Relaxed surfaces of RuZn3O4 (I4/mmm)

Miller indices refer to the conventional cell with roughly a = 4.3 Å, c = 8.5 Å. A slab's termination, or an adsorbate's site, needn't be the most stable one. Unless it was free, the lattice is the bulk crystal's, which may come from another functional.

A (110) slab (16 O, 4 Ru and 12 Zn atoms), relaxed in r2SCAN with the first 12 atoms held:
32
Lattice="5.2542 0 0 -1.727 4.9623 0 0 0 26.5962" pbc="T T F"
Ru 0 0 11.776
O 3.48 1.261 11.776
Zn 1.764 2.481 11.776
O 0.047 3.701 11.776
Zn 2.627 0 13.298
O 0.882 1.241 13.298
Zn -0.864 2.481 13.298
O 2.645 3.722 13.298
Zn 0 0 14.82
O 3.538 1.22 14.82
Ru 1.764 2.481 14.82
O -0.01 3.742 14.82
O 1.549 1.503 7.376
Zn 3.144 0.322 7.475
Zn 0.366 0.062 8.117
Ru 2.147 2.997 8.554
O 0.299 4.04 8.776
O 3.657 1.679 8.869
Zn -0.459 2.677 10.039
Zn 2.72 0.338 10.182
O 2.633 3.884 10.343
O 0.889 1.215 10.444
O 2.653 3.696 16.152
O 0.869 1.403 16.253
Zn -0.771 2.819 16.414
Zn 3.032 0.196 16.557
O 0.166 4.16 17.727
O 3.79 1.559 17.82
Ru 0.383 0.516 18.042
Zn 2.13 2.543 18.479
Zn -0.346 2.803 19.122
O 3.312 3.984 19.22

A (110) slab (16 O, 4 Ru and 12 Zn atoms), relaxed in r2SCAN with the first 16 atoms held:
32
Lattice="5.2542 0 0 -1.727 4.9623 0 0 0 25.0742" pbc="T T F"
Zn 2.627 0 10.254
O 0.882 1.241 10.254
Zn -0.864 2.481 10.254
O 2.645 3.722 10.254
Ru 0 0 11.776
O 3.48 1.261 11.776
Zn 1.764 2.481 11.776
O 0.047 3.701 11.776
Zn 2.627 0 13.298
O 0.882 1.241 13.298
Zn -0.864 2.481 13.298
O 2.645 3.722 13.298
Zn 0 0 14.82
O 3.538 1.22 14.82
Ru 1.764 2.481 14.82
O -0.01 3.742 14.82
Zn 2.627 0 7.229
Zn -0.864 2.481 7.229
O 0.921 1.295 7.341
O 2.607 3.667 7.341
Zn 0 0 8.579
O 3.49 1.254 8.707
Ru 1.764 2.481 8.722
O 0.037 3.708 8.707
O 0.934 1.313 16.13
O 2.594 3.649 16.13
Zn 2.627 0 16.453
Zn -0.864 2.481 16.453
O 3.83 1.013 17.769
O -0.302 3.95 17.769
Ru 0 0 18.293
Zn 1.764 2.481 18.53

A (112) slab (20 O, 5 Ru and 15 Zn atoms), relaxed in r2SCAN with the first 12 atoms held:
40
Lattice="5.2542 0 0 0 6.0881 0 0 0 26.8665" pbc="T T F"
O 1.68 0 12.172
O 4.336 1.522 12.193
O 1.737 3.044 12.213
O 4.336 4.566 12.193
Ru 3.454 0 13.433
Zn 0.827 1.522 13.433
Zn 3.454 3.044 13.433
Zn 0.827 4.566 13.433
O 5.228 0 14.694
O 2.572 1.522 14.674
O 5.171 3.044 14.653
O 2.572 4.566 14.674
O 2.224 1.47 7.582
O 2.224 4.618 7.582
O 5.066 0 7.666
Zn 1.086 3.044 7.715
Zn 4.128 1.716 7.941
Zn 4.128 4.372 7.941
Ru 1.496 0 8.573
O 3.179 0 9.795
O 0.671 1.533 9.838
O 0.671 4.555 9.838
O 3.533 3.044 9.904
Zn 4.977 0 10.797
Zn 2.493 1.56 10.855
Zn 2.493 4.528 10.855
Ru 5.18 3.044 10.956
Ru 1.713 3.044 15.904
Zn 1.664 0 16.015
Zn 4.391 1.544 16.03
Zn 4.391 4.544 16.03
O 3.419 3.044 16.922
O 3.482 0 16.954
O 0.899 1.598 17.001
O 0.899 4.49 17.001
Ru 3.459 0 18.809
Zn 3.02 3.044 18.808
Zn 1.187 1.404 18.988
Zn 1.187 4.684 18.988
O 5.169 0 19.597

A (213) slab (56 O, 14 Ru and 42 Zn atoms), relaxed in r2SCAN with the first 44 atoms held:
112
Lattice="9.6262 0 0 -1.9252 10.3306 0 0 0 25.5936" pbc="T T F"
Zn 2.888 5.004 10.802
O 7.701 5.034 10.782
Zn 1.925 10.17 10.802
O 6.738 10.199 10.782
O 0 2.691 11.201
Zn 4.813 2.691 11.201
O -0.963 7.856 11.201
Zn 3.85 7.856 11.201
O 1.925 0.348 11.619
Zn 6.738 0.377 11.6
O 0.963 5.514 11.619
Zn 5.776 5.543 11.6
O 2.888 3.229 11.999
Ru 7.701 3.229 11.999
O 1.925 8.394 11.999
Ru 6.738 8.394 11.999
Zn 0 0.916 12.398
O 4.813 0.945 12.378
Zn -0.963 6.081 12.398
O 3.85 6.11 12.378
Zn 0.963 3.767 12.797
O 5.776 3.767 12.797
Zn 0 8.933 12.797
O 4.813 8.933 12.797
O 7.701 1.425 13.216
Zn 2.888 1.454 13.196
Zn 1.925 6.619 13.196
O 6.738 6.59 13.216
Ru 3.85 4.305 13.595
O 8.664 4.305 13.595
Ru 2.888 9.471 13.595
O 7.701 9.471 13.595
O 0.963 2.021 13.974
Zn 5.776 1.992 13.994
O 0 7.186 13.974
Zn 4.813 7.157 13.994
O 1.925 4.844 14.393
Zn 6.738 4.844 14.393
O 0.963 10.009 14.393
Zn 5.776 10.009 14.393
O 3.85 2.501 14.812
Zn 8.664 2.53 14.792
O 2.888 7.666 14.812
Zn 7.701 7.695 14.792
Zn 3.825 0.513 7.145
Ru 1.571 1.388 7.158
Zn 0.167 3.38 7.19
Zn 3.405 3.205 7.619
O 3.579 5.185 7.595
Zn -0.125 9.222 7.591
O 5.334 2.675 7.817
O 4.531 7.89 7.869
O 7.335 0.492 8.196
Zn 1.807 5.554 8.156
O 6.418 5.76 8.201
Zn 6.003 9.003 8.316
Zn 2.959 8.844 8.444
O 8.464 3.355 8.518
O 7.866 8.588 8.455
Ru 5.581 1.026 8.733
Zn 6.571 3.904 8.675
O 1.072 1.26 8.933
O 0.139 6.206 8.906
Ru 4.668 6.228 8.866
Zn 7.784 6.701 9.192
O 1.026 8.936 9.254
O 1.81 3.883 9.425
Zn 8.416 1.581 9.454
O 2.781 6.808 9.688
O 3.833 1.617 9.826
Zn -0.171 4.414 9.943
O 4.768 4.6 10.136
Zn -1.11 9.586 10.08
O 3.743 9.724 10.146
Ru 1.923 2.138 10.353
Ru 0.952 7.289 10.409
O 5.725 7.339 10.478
O 6.74 2.194 10.562
O 5.774 0.176 15.032
O 4.863 5.361 15.116
Ru 0.965 0.231 15.241
Ru 0.01 5.411 15.184
O 6.845 2.976 15.448
Zn 2.072 3.114 15.513
O 5.821 8.099 15.458
Zn 1.133 8.286 15.651
O 8.681 0.753 15.767
O 7.807 5.892 15.905
Zn 4.098 0.788 16.14
O -0.848 8.817 16.169
O -0.063 3.764 16.34
Zn 2.805 5.999 16.402
O 1.816 1.109 16.66
O 0.824 6.494 16.688
Ru 5.921 6.472 16.728
Ru 6.933 1.343 16.86
Zn 4.018 8.796 16.918
Zn 7.629 3.856 17.149
O 2.723 4.112 17.138
O 2.125 9.345 17.075
Zn 4.586 3.697 17.278
O 5.179 1.877 17.398
O 4.17 6.94 17.393
Zn -0.844 7.146 17.437
O 6.058 4.81 17.725
O 5.255 10.025 17.776
Zn 1.087 3.478 18.002
O 7.01 7.514 17.998
Zn 7.184 9.495 17.975
Ru 1.317 0.982 18.435
Zn 8.689 1.856 18.448
Zn 0.795 9.32 18.404

A (211) slab (24 O, 6 Ru and 18 Zn atoms), relaxed in r2SCAN with the first 20 atoms held:
48
Lattice="5.2542 0 0 -0.0366 8.0418 0 0 0 25.2206" pbc="T T F"
Ru 3.491 1.144 10.497
O 0.845 5.165 10.497
O 0.01 2.311 10.974
Zn 2.591 6.313 10.967
Zn 1.727 3.441 11.436
O 4.336 7.462 11.436
Zn 0.864 0.568 11.906
O 3.444 4.57 11.898
O 2.609 1.716 12.376
Ru 5.218 5.737 12.376
Zn 4.354 2.865 12.845
O 1.737 6.904 12.853
O 0.845 4.013 13.315
Zn 3.454 8.034 13.315
O 5.207 1.121 13.777
Zn 2.591 5.161 13.784
Ru 1.727 2.288 14.254
O 4.336 6.309 14.254
O 3.501 3.456 14.731
Zn 0.827 7.458 14.723
O 1.945 1.016 7.136
Zn 2.75 2.686 7.138
Zn 4.378 4.841 7.469
O 0.939 6.002 7.801
Zn 2.51 7.52 8.147
Zn 0.462 1.529 8.215
O 0.205 3.428 8.287
Ru 1.956 4.456 8.588
O 4.311 0.42 8.792
O 3.481 5.826 9.073
Zn 0.041 6.853 9.418
O 2.743 2.847 9.75
Zn 4.478 3.914 10.055
O 1.785 7.989 10.117
O 2.613 0.577 15.102
Zn 5.078 4.679 15.209
O 1.774 5.876 15.511
O 0.938 3.101 15.762
Zn 4.101 1.727 15.883
Ru 3.424 6.923 16.209
O 5.071 0.019 16.409
O 4.405 5.345 17.047
Zn 1.14 5.611 17.52
Zn 1.402 0.723 17.632
Ru 0.699 3.029 17.567
Zn 3.084 4 17.837
O 2.323 7.157 17.811
O 4.19 2.407 17.854
